Relaxed point defects in Cu6Zn3Sn3Se4S8 (Cm)

Each is one defect in a periodic cell, named by the atoms that it adds and removes. Nearby atoms may have rearranged, and its site needn't be the most stable one. Unless it was free, the lattice is the bulk crystal's, which may come from another functional.

One interstitial Cu atom (Cu25S32Se16Sn12Zn12, charge -1), loosely relaxed in r2SCAN:
97
Lattice="7.7995 -7.7428 -0.0052 7.7995 7.7428 -0.0052 3.8983 0 16.5707" pbc="T T T"
Cu 3.959 -1.989 0.026
Cu 7.799 5.915 -0.002
Se 4.248 0.12 1.235
S 15.119 0.115 1.193
Se 7.885 -3.782 1.324
Se 11.718 0.048 1.285
Se 7.884 3.845 1.324
S 11.642 -3.807 1.367
S 7.74 0.03 1.384
S 11.633 3.879 1.395
Sn 1.998 -1.07 2.046
Cu 8.648 -6.499 2.517
Sn 5.819 -3.834 2.824
Sn 9.708 -0.04 2.795
Sn 5.816 3.878 2.809
Zn 9.843 -3.845 2.904
Zn 5.934 0.029 2.891
Zn 13.562 0.031 2.884
Zn 9.793 3.746 2.975
S 9.762 -5.721 4.197
S 9.759 -1.97 4.292
S 5.881 -1.868 4.292
S 13.646 -1.873 4.262
S 5.873 1.919 4.289
S 9.738 1.881 4.311
S 13.602 1.927 4.287
S 9.81 5.572 4.4
Cu 7.824 -5.772 5.334
Cu 3.899 1.897 5.371
Cu 7.812 5.818 5.414
Cu 3.965 -1.969 5.49
Cu 11.715 -1.951 5.469
Cu 7.819 -1.942 5.484
Cu 7.795 1.949 5.493
Cu 11.683 1.929 5.496
Se 15.676 0.032 6.839
Se 7.694 -3.884 6.907
Se 11.771 -3.908 6.888
Se 3.804 -0.001 6.861
Se 7.869 0.002 6.916
Se 11.615 -0.018 6.905
Se 7.695 3.892 6.909
Se 11.794 3.848 6.959
Sn 9.727 -3.86 8.411
Sn 5.816 0.012 8.412
Sn 13.667 0.008 8.396
Zn 17.54 0.012 8.44
Sn 9.734 3.886 8.433
Zn 13.639 -3.87 8.486
Zn 9.75 0.01 8.49
Zn 13.664 3.87 8.53
S 9.755 -5.852 9.871
S 5.85 -1.954 9.895
S 13.654 -1.966 9.876
S 9.752 -1.878 9.887
S 9.745 1.896 9.892
S 5.849 1.984 9.89
S 13.66 1.962 9.896
S 9.747 5.884 9.879
Cu 11.694 -5.692 11.076
Cu 11.702 -2.013 11.074
Cu 7.8 -1.793 11.082
Cu 15.597 -1.804 11.078
Cu 7.79 1.838 11.091
Cu 15.613 1.821 11.081
Cu 11.697 2.051 11.078
Cu 11.69 5.734 11.076
Se 7.86 -3.854 12.364
S 11.652 -3.852 12.427
Se 3.976 0.022 12.423
Se 11.775 0.019 12.413
Se 7.86 3.89 12.394
S 11.647 3.894 12.423
S 7.74 0.022 12.474
S 15.543 0.012 12.47
Zn 9.799 -3.83 13.862
Sn 13.612 -3.845 13.903
Zn 5.906 0.033 13.945
Sn 9.719 0.032 13.92
Zn 13.704 0.025 13.937
Sn 17.522 0.034 13.916
Zn 9.811 3.904 13.881
Sn 13.616 3.89 13.878
S 9.718 -5.672 15.29
S 9.775 -1.991 15.305
S 5.876 -1.873 15.337
S 13.646 1.914 15.341
S 9.767 2.053 15.308
S 9.754 5.759 15.322
S 13.657 -1.858 15.351
S 5.854 1.917 15.368
Cu 11.687 -5.785 16.537
Cu 15.614 -2.002 16.543
Cu 11.696 -1.747 16.528
Cu 11.688 1.823 16.537
Cu 7.8 2.132 16.547
Cu 15.596 2.1 16.531

One interstitial Cu atom (Cu25S32Se16Sn12Zn12, atomic moments summing to 0.8 μB), relaxed in r2SCAN:
97
Lattice="7.7995 -7.7428 -0.0052 7.7995 7.7428 -0.0052 3.8983 0 16.5707" pbc="T T T"
Cu 3.933 -1.993 0.041
Cu 7.893 5.924 0.059
Se 4.163 0.124 1.238
S 15.196 0.12 1.226
Se 7.891 -3.792 1.326
Se 11.705 0.039 1.279
Se 7.9 3.834 1.33
S 11.648 -3.811 1.366
S 7.726 0.022 1.38
S 11.623 3.876 1.395
Sn 1.974 -0.993 2.11
Cu 8.644 -6.456 2.583
Sn 5.819 -3.846 2.821
Sn 9.696 -0.037 2.806
Sn 5.821 3.872 2.813
Zn 9.851 -3.832 2.906
Zn 5.912 0.005 2.886
Zn 13.545 0.013 2.881
Zn 9.804 3.709 2.96
S 9.786 -5.69 4.233
S 9.753 -1.964 4.296
S 5.87 -1.877 4.285
S 13.642 -1.878 4.26
S 5.87 1.902 4.274
S 9.74 1.878 4.326
S 13.608 1.914 4.276
S 9.785 5.588 4.347
Cu 7.825 -5.774 5.328
Cu 3.925 1.908 5.406
Cu 7.813 5.81 5.413
Cu 3.931 -1.961 5.459
Cu 7.81 -1.939 5.482
Cu 11.711 -1.946 5.467
Cu 7.785 1.94 5.49
Cu 11.695 1.922 5.496
Se 15.683 0.033 6.836
Se 7.689 -3.884 6.89
Se 11.772 -3.896 6.889
Se 3.797 -0.001 6.864
Se 7.868 0.001 6.914
Se 11.611 -0.017 6.902
Se 7.695 3.888 6.893
Se 11.783 3.859 6.926
Sn 9.725 -3.862 8.406
Sn 5.815 0.009 8.415
Sn 13.666 0.005 8.399
Zn 17.537 0.016 8.449
Sn 9.722 3.887 8.427
Zn 13.638 -3.858 8.483
Zn 9.748 0.009 8.492
Zn 13.664 3.875 8.507
S 9.752 -5.846 9.872
S 5.847 -1.963 9.89
S 13.658 -1.965 9.878
S 9.75 -1.882 9.883
S 9.748 1.902 9.887
S 5.85 1.988 9.88
S 13.657 1.97 9.885
S 9.748 5.88 9.875
Cu 11.697 -5.689 11.069
Cu 11.701 -2.014 11.07
Cu 7.798 -1.798 11.077
Cu 15.603 -1.802 11.078
Cu 7.791 1.845 11.084
Cu 15.606 1.823 11.078
Cu 11.7 2.055 11.076
Cu 11.689 5.725 11.076
Se 7.86 -3.854 12.368
S 11.65 -3.851 12.424
Se 3.977 0.022 12.411
Se 11.777 0.019 12.407
Se 7.877 3.894 12.399
S 11.632 3.892 12.435
S 7.738 0.023 12.461
S 15.549 0.011 12.47
Zn 9.801 -3.833 13.867
Sn 13.615 -3.835 13.884
Zn 5.905 0.041 13.932
Sn 9.718 0.021 13.904
Zn 13.705 0.02 13.933
Sn 17.53 0.026 13.911
Zn 9.807 3.906 13.921
Sn 13.614 3.877 13.868
S 9.72 -5.684 15.301
S 9.767 -1.99 15.318
S 5.892 -1.871 15.318
S 13.646 1.909 15.341
S 9.762 2.028 15.326
S 13.666 -1.862 15.352
S 5.847 1.925 15.351
S 9.801 5.771 15.362
Cu 11.686 -5.788 16.527
Cu 15.631 -2.011 16.536
Cu 11.7 -1.753 16.522
Cu 11.693 1.812 16.535
Cu 7.797 2.146 16.528
Cu 15.594 2.095 16.531

One interstitial Cu atom (Cu49S64Se32Sn24Zn24, charge +1), relaxed in r2SCAN:
193
Lattice="15.5989 0 -0.0104 3.8983 0 16.5707 7.7995 -15.4857 -0.0052" pbc="T T T"
Se 11.787 -15.484 1.276
Se 19.581 -15.484 1.273
Se 7.882 -11.614 1.286
Se 15.683 -11.611 1.273
Se 11.775 -7.744 1.285
Se 19.587 -7.743 1.28
Se 7.884 -3.875 1.277
Se 15.68 -3.872 1.268
S 23.336 -15.482 1.351
S 11.637 -11.613 1.361
S 19.448 -11.612 1.36
S 7.738 -7.746 1.365
S 15.54 -7.745 1.357
S 3.836 -3.875 1.359
S 11.64 -3.875 1.355
S 7.742 0.001 1.358
Zn 9.797 -11.608 2.824
Sn 13.634 -11.618 2.778
Zn 17.597 -11.614 2.813
Sn 21.438 -11.608 2.788
Zn 5.902 -7.763 2.832
Sn 9.729 -7.756 2.791
Zn 13.696 -7.75 2.818
Sn 17.532 -7.741 2.778
Sn 5.828 -3.866 2.779
Zn 9.799 -3.865 2.815
Sn 13.631 -3.874 2.779
Zn 17.592 -3.871 2.81
Sn 1.934 -0.011 2.783
Zn 5.901 -0.007 2.822
Sn 9.729 -0.004 2.786
Zn 13.693 -0.023 2.816
S 13.653 -13.607 4.225
S 21.421 -13.61 4.221
S 9.765 -13.506 4.223
S 17.538 -13.5 4.225
S 17.54 -9.727 4.23
S 13.644 -9.634 4.234
S 5.819 -5.856 4.224
S 13.64 -5.861 4.227
S 9.758 -5.759 4.229
S 17.528 -5.753 4.225
S 9.741 -1.989 4.239
S 17.541 -1.988 4.231
S 5.841 -1.89 4.24
S 13.64 -1.894 4.239
S 9.72 -9.731 4.265
S 5.867 -9.633 4.273
Cu 23.393 -13.682 5.305
Cu 7.789 -5.687 5.317
Cu 11.712 -13.562 5.407
Cu 15.595 -13.559 5.411
Cu 19.478 -13.56 5.41
Cu 11.691 -9.68 5.402
Cu 15.593 -9.674 5.411
Cu 19.492 -9.672 5.398
Cu 11.701 -5.797 5.415
Cu 15.583 -5.807 5.41
Cu 19.473 -5.785 5.4
Cu 3.892 -1.932 5.415
Cu 7.79 -1.931 5.415
Cu 11.69 -1.933 5.414
Cu 15.593 -1.938 5.408
Cu 7.797 -9.681 5.526
Se 11.828 -11.621 6.847
Se 11.607 -7.744 6.847
Se 19.35 -7.732 6.828
Se 7.73 -11.711 6.89
Se 15.514 -11.617 6.851
Se 19.573 -11.614 6.855
Se 7.848 -7.658 6.908
Se 15.667 -7.741 6.867
Se 3.98 -3.865 6.881
Se 7.691 -3.861 6.877
Se 11.783 -3.869 6.875
Se 15.497 -3.871 6.857
Se 3.8 -0.002 6.868
Se 7.882 -0.004 6.876
Se 11.595 -0.002 6.865
Se 15.687 -0.015 6.885
Sn 13.637 -15.475 8.395
Sn 9.837 -11.726 8.4
Sn 17.531 -11.619 8.396
Cu 7.823 -9.69 8.382
Sn 13.636 -7.738 8.4
Sn 21.328 -7.627 8.394
Sn 9.741 -3.858 8.397
Sn 17.528 -3.882 8.392
Sn 13.624 -0.015 8.399
Zn 21.391 -11.677 8.477
Zn 13.686 -11.616 8.475
Zn 9.816 -7.677 8.488
Zn 17.521 -7.735 8.473
Zn 13.656 -3.872 8.474
Zn 5.836 -3.819 8.488
Zn 9.745 -0.001 8.479
Zn 17.565 -0.041 8.477
S 9.801 -9.668 9.839
S 21.416 -9.677 9.825
S 9.766 -13.644 9.907
S 17.555 -13.592 9.866
S 13.661 -13.504 9.866
S 21.452 -13.53 9.878
S 13.663 -9.722 9.859
S 17.552 -9.636 9.854
S 17.551 -5.852 9.867
S 9.756 -5.824 9.888
S 13.654 -5.766 9.869
S 5.85 -5.709 9.907
S 13.656 -1.982 9.873
S 5.855 -1.949 9.886
S 9.756 -1.893 9.875
S 17.554 -1.917 9.873
Cu 7.805 -9.582 11.018
Cu 15.604 -13.656 11.074
Cu 23.4 -13.678 11.078
Cu 11.722 -13.455 11.085
Cu 19.494 -13.448 11.073
Cu 11.759 -9.787 11.12
Cu 19.452 -9.787 11.107
Cu 15.607 -9.572 11.07
Cu 7.803 -5.895 11.093
Cu 15.598 -5.921 11.073
Cu 11.709 -5.688 11.079
Cu 19.487 -5.689 11.081
Cu 3.9 -2.045 11.085
Cu 11.702 -2.044 11.076
Cu 7.808 -1.811 11.078
Cu 15.602 -1.842 11.076
Se 15.684 -11.613 12.395
S 19.44 -11.623 12.445
Se 23.484 -11.611 12.37
S 7.741 -7.756 12.426
Se 11.778 -7.737 12.395
S 15.537 -7.749 12.445
Se 19.586 -7.739 12.392
Se 7.882 -3.856 12.407
Se 15.681 -3.881 12.401
Se 3.983 -0.009 12.416
Se 11.778 -0.004 12.403
S 15.538 -15.479 12.454
S 11.639 -11.627 12.454
S 11.64 -3.868 12.457
S 19.435 -3.867 12.457
S 15.535 -0.015 12.454
Zn 9.807 -11.615 13.931
Sn 13.623 -11.617 13.892
Zn 17.608 -11.616 13.93
Sn 21.423 -11.614 13.882
Zn 13.709 -7.751 13.929
Zn 21.521 -7.756 13.916
Sn 9.711 -7.748 13.885
Sn 17.514 -7.746 13.887
Sn 5.819 -3.874 13.903
Zn 9.813 -3.872 13.936
Sn 13.62 -3.874 13.896
Zn 17.606 -3.873 13.933
Zn 5.911 -0.002 13.944
Sn 9.717 0 13.898
Zn 13.701 -0.002 13.935
Sn 17.515 -0.003 13.893
S 13.65 -13.597 15.341
S 21.455 -13.595 15.332
S 17.552 -13.501 15.338
S 25.348 -13.5 15.329
S 9.757 -9.727 15.338
S 17.558 -9.728 15.335
S 13.657 -9.633 15.339
S 21.462 -9.633 15.332
S 13.648 -5.862 15.337
S 21.453 -5.867 15.328
S 9.748 -5.768 15.336
S 17.551 -5.766 15.336
S 9.757 -1.983 15.343
S 17.554 -1.983 15.34
S 5.859 -1.891 15.349
S 13.656 -1.891 15.342
Cu 11.693 -13.667 16.539
Cu 19.499 -13.667 16.533
Cu 15.596 -13.428 16.537
Cu 23.398 -13.425 16.536
Cu 15.605 -9.795 16.539
Cu 23.407 -9.796 16.536
Cu 11.704 -9.555 16.538
Cu 19.507 -9.553 16.53
Cu 11.692 -5.935 16.538
Cu 19.5 -5.935 16.531
Cu 7.797 -5.69 16.541
Cu 15.595 -5.691 16.535
Cu 7.805 -2.055 16.545
Cu 15.602 -2.054 16.541
Cu 11.704 -1.811 16.539
Cu 19.503 -1.81 16.534
